Relaxed structures: P63/mcm Zr5Al3C(10-10) on Cmcm InVO4(001)

2 cells of Zr5Al3C(10-10) on 4 of InVO4(001), with [1-21-3] along [1-10]; the film is strained by +2.4% and +1.8% in the plane and −1.3% along its normal. The learned potential PET-MAD placed the film on the substrate, for up to three pairs of terminations. DFT then relaxed up to 6 Å on each side of the interface, with the rest of the substrate held and the rest of the film rigid, and the same atoms of each slab alone.

The interface (24 Al, 8 C, 24 In, 96 O, 24 V and 40 Zr atoms), relaxed in r2SCAN+rVV10:
216
Lattice="-10.2185 0 0 3.745 -9.5075 0 0 0 48" pbc="T T F"
O -4.389 -8.549 7.077
O -6.261 -3.795 7.077
O 2.093 -8.237 7.254
O 0.221 -3.483 7.254
In -6.299 -9.046 7.512
In -8.171 -4.292 7.512
V -4.043 -7.768 8.673
V 1.291 -7.691 8.72
O -3.711 -6.135 8.709
O 1.484 -5.88 8.745
V -5.916 -3.014 8.673
V -0.581 -2.938 8.72
O -5.584 -1.381 8.709
O -0.389 -1.126 8.745
O -0.284 -8.213 8.825
O -2.157 -3.46 8.825
O -5.655 -8.043 9.322
O -7.527 -3.289 9.322
O -3.013 -8.536 9.714
O -4.885 -3.782 9.714
O 2.001 -8.315 10.078
O 0.129 -3.561 10.078
In -3.157 -4.763 10.274
In -5.029 -0.009 10.274
In 3.707 -9.493 10.611
In 1.834 -4.739 10.611
O -6.628 -5.889 10.821
O -1.47 -5.923 10.755
O -3.343 -1.169 10.755
O -8.501 -1.135 10.821
O -0.79 -8.252 12.074
V -0.74 -6.495 12.129
V -5.798 -6.442 12.141
O -4.168 -5.761 12.071
O -2.663 -3.499 12.074
V -7.67 -1.688 12.141
V -2.612 -1.742 12.129
O -6.041 -1.007 12.071
O -5.853 -8.222 12.207
O 0.912 -5.834 12.165
O -7.726 -3.468 12.207
O -0.961 -1.08 12.165
O -6.599 -5.943 13.506
O -1.49 -5.943 13.506
O -8.471 -1.19 13.506
O -3.362 -1.19 13.506
In -3.237 -4.754 13.79
In 1.873 -4.754 13.79
In -5.109 0 13.79
In 0 0 13.79
O -3.111 -8.318 14.073
O 1.998 -8.318 14.073
O -4.984 -3.564 14.073
O 0.125 -3.564 14.073
O -5.534 -8.454 15.445
O -0.425 -8.454 15.445
V -3.894 -7.785 15.445
V 1.215 -7.785 15.445
O -3.873 -6.014 15.445
O 1.236 -6.014 15.445
O -7.407 -3.7 15.445
O -2.297 -3.7 15.445
V -5.767 -3.031 15.445
V -0.657 -3.031 15.445
O -5.745 -1.26 15.445
O -0.636 -1.26 15.445
O -3.111 -8.318 16.816
O 1.998 -8.318 16.816
O -4.984 -3.564 16.816
O 0.125 -3.564 16.816
In -3.237 -4.754 17.1
In 1.873 -4.754 17.1
In -5.109 0 17.1
In 0 0 17.1
O -6.599 -5.943 17.384
O -1.49 -5.943 17.384
O -8.471 -1.19 17.384
O -3.362 -1.19 17.384
O -5.837 -8.247 18.755
O -0.728 -8.247 18.755
V -5.816 -6.476 18.755
V -0.707 -6.476 18.755
O -4.176 -5.808 18.755
O 0.933 -5.808 18.755
O -7.71 -3.494 18.755
O -2.6 -3.494 18.755
V -7.688 -1.723 18.755
V -2.579 -1.723 18.755
O -6.048 -1.054 18.755
O -0.939 -1.054 18.755
O -6.599 -5.943 20.127
O -1.49 -5.943 20.127
O -8.471 -1.19 20.127
O -3.362 -1.19 20.127
In -3.237 -4.754 20.41
In 1.873 -4.754 20.41
In -5.109 0 20.41
In 0 0 20.41
O -3.111 -8.318 20.694
O 1.998 -8.318 20.694
O -4.984 -3.564 20.694
O 0.125 -3.564 20.694
O -0.434 -8.417 22.032
V 1.214 -7.777 22.049
O -3.865 -6.036 22.042
O 1.218 -6.019 22.03
O -7.413 -3.696 22.032
O -2.269 -3.729 22.042
V -5.778 -3.03 22.045
O -5.788 -1.256 22.025
V -3.902 -7.814 22.071
V -0.633 -3.011 22.07
O -5.524 -8.5 22.164
O -0.584 -1.252 22.157
O -3.086 -8.289 23.44
O 1.985 -8.298 23.43
O 0.123 -3.595 23.433
O -4.981 -3.549 23.4
In -3.242 -4.784 23.629
In -5.116 -0.018 23.639
In -8.341 -4.745 23.685
O -3.355 -1.148 23.88
In 3.677 -9.362 23.988
O -6.644 -5.968 23.989
O -8.743 -1.058 24.611
O -1.694 -5.865 24.861
O 1.086 -6.047 25.136
O -7.504 -3.45 25.121
O -2.426 -3.461 25.063
O -4.276 -5.748 25.237
V -2.585 -1.751 25.224
O -0.568 -8.382 25.273
O -6.059 -1.049 25.272
V -5.912 -6.286 25.443
V -7.607 -1.844 25.543
V -0.392 -6.66 25.582
O -1.157 -0.812 25.688
O -6.088 -7.994 25.782
In -2.801 -4.922 26.735
O -3.439 -1.65 26.736
In -1.398 -9.504 26.941
O -6.493 -5.66 27.011
O -0.525 -6.506 27.346
O -7.756 -1.819 27.344
Zr -1.726 -0.608 27.872
Zr -6.557 -7.651 28.035
Al -3.68 -7.776 28.246
Al -6.266 -2.565 28.189
Al 0.696 -7.594 28.285
Al -0.649 -3.216 28.258
Zr -5.131 -5.215 28.613
Zr -3.487 -2.732 28.673
Zr -8.497 -1.161 29.344
Zr -1.498 -5.94 29.42
Zr 1.595 -4.584 29.505
Zr -1.627 -9.304 29.66
Al 3.286 -9.227 30.716
Al -6.585 -6.076 30.874
Al -3.122 -1.015 30.923
Zr -3.968 -7.749 31.028
Zr 0.776 -7.431 31.044
C 0.007 -5.204 31.008
Al -3.581 -4.568 30.961
Zr -0.731 -2.982 31.017
C -8.615 -2.849 30.954
Zr -6.251 -2.731 30.988
C -1.619 -7.559 31.105
C -6.998 -0.474 31.063
Zr -1.546 -5.87 32.615
Zr 1.618 -4.552 32.589
Zr -8.587 -1.145 32.552
Zr -1.616 -9.314 32.656
Zr -6.71 -7.59 33.258
Zr -3.473 -2.836 33.258
Zr -5.075 -5.222 33.428
Zr -1.839 -0.468 33.428
Al -3.863 -7.881 33.848
Al 0.658 -7.326 33.848
Al -0.627 -3.128 33.848
Al -6.324 -2.572 33.848
Al -7.343 -5.488 35.217
Al -2.817 -4.931 35.219
Al -4.106 -0.734 35.217
Al -9.799 -0.178 35.219
Zr -1.603 -7.587 35.637
Zr -8.585 -2.833 35.637
Zr 0.031 -5.221 35.808
Zr -6.95 -0.467 35.808
Zr 1.941 -8.274 36.472
Zr -5.126 -6.912 36.474
Zr -5.041 -3.521 36.472
Zr -1.889 -2.158 36.474
C -6.705 -7.592 38.044
C -3.468 -2.838 38.044
Al -3.023 -8.179 38.063
Al -0.168 -7.01 38.057
Zr -7.464 -5.361 38.077
C -5.087 -5.215 38.054
Zr -2.706 -5.072 38.079
Al 0.214 -3.425 38.063
Al -7.15 -2.257 38.057
Zr -4.228 -0.607 38.077
C -1.85 -0.461 38.054
Zr -9.688 -0.318 38.079
Zr 1.941 -8.266 39.608
Zr -5.129 -6.915 39.609
Zr -5.041 -3.512 39.608
Zr -1.892 -2.161 39.609
Zr 0.013 -5.217 40.223
Zr -6.968 -0.463 40.223
Zr -1.578 -7.592 40.475
Zr -8.559 -2.838 40.475
Al -7.369 -5.506 40.902
Al -2.818 -4.955 40.903
Al -4.133 -0.752 40.902
Al -9.8 -0.201 40.903

The strained slab of P63/mcm Zr5Al3C(10-10) alone (24 Al, 8 C and 40 Zr atoms), relaxed in r2SCAN+rVV10:
72
Lattice="-10.2185 0 0 3.745 -9.5075 0 0 0 25.92" pbc="T T F"
Al -3.913 -7.814 6.555
Al 0.646 -7.332 6.556
Al -0.676 -3.06 6.555
Al -6.336 -2.579 6.556
Zr -5.113 -5.195 7.017
Zr -1.877 -0.441 7.017
Zr -6.746 -7.562 7.167
Zr -3.51 -2.808 7.167
Zr -1.673 -9.275 7.869
Zr -1.588 -5.862 7.869
Zr 1.564 -4.522 7.869
Zr -8.57 -1.108 7.869
Al 3.328 -9.328 9.414
Zr -4.002 -7.713 9.411
C -1.632 -7.569 9.405
Zr 0.74 -7.422 9.412
Al -6.587 -5.803 9.415
C -0.014 -5.191 9.408
Al -3.654 -4.574 9.414
Zr -0.766 -2.959 9.411
C -8.614 -2.815 9.405
Zr -6.242 -2.668 9.412
Al -3.35 -1.05 9.415
C -6.996 -0.438 9.408
Zr -1.681 -9.263 11.014
Zr -1.584 -5.875 11.014
Zr 1.556 -4.509 11.014
Zr -8.566 -1.122 11.014
Zr -6.746 -7.564 11.685
Zr -3.509 -2.81 11.685
Zr -5.112 -5.196 11.855
Zr -1.875 -0.442 11.855
Al -3.9 -7.855 12.275
Al 0.621 -7.3 12.275
Al -0.663 -3.101 12.275
Al -6.36 -2.546 12.275
Al -7.379 -5.462 13.644
Al -2.854 -4.905 13.646
Al -4.143 -0.708 13.644
Al -9.836 -0.151 13.646
Zr -1.64 -7.561 14.065
Zr -8.622 -2.807 14.065
Zr -0.005 -5.194 14.236
Zr -6.987 -0.441 14.236
Zr 1.904 -8.248 14.9
Zr -5.162 -6.886 14.901
Zr -5.077 -3.495 14.9
Zr -1.926 -2.132 14.901
Al -3.059 -8.153 16.49
C -6.742 -7.566 16.471
Al -0.205 -6.984 16.484
Zr -7.501 -5.335 16.505
C -5.123 -5.189 16.481
Zr -2.742 -5.046 16.506
Al 0.177 -3.399 16.49
C -3.505 -2.812 16.471
Al -7.186 -2.23 16.484
Zr -4.264 -0.581 16.505
C -1.887 -0.435 16.481
Zr -9.724 -0.292 16.506
Zr 1.904 -8.24 18.035
Zr -5.165 -6.889 18.037
Zr -5.077 -3.486 18.035
Zr -1.928 -2.135 18.037
Zr -0.023 -5.191 18.65
Zr -7.005 -0.437 18.65
Zr -1.614 -7.565 18.903
Zr -8.596 -2.812 18.903
Al -7.406 -5.479 19.329
Al -2.855 -4.929 19.331
Al -4.169 -0.726 19.329
Al -9.836 -0.175 19.331
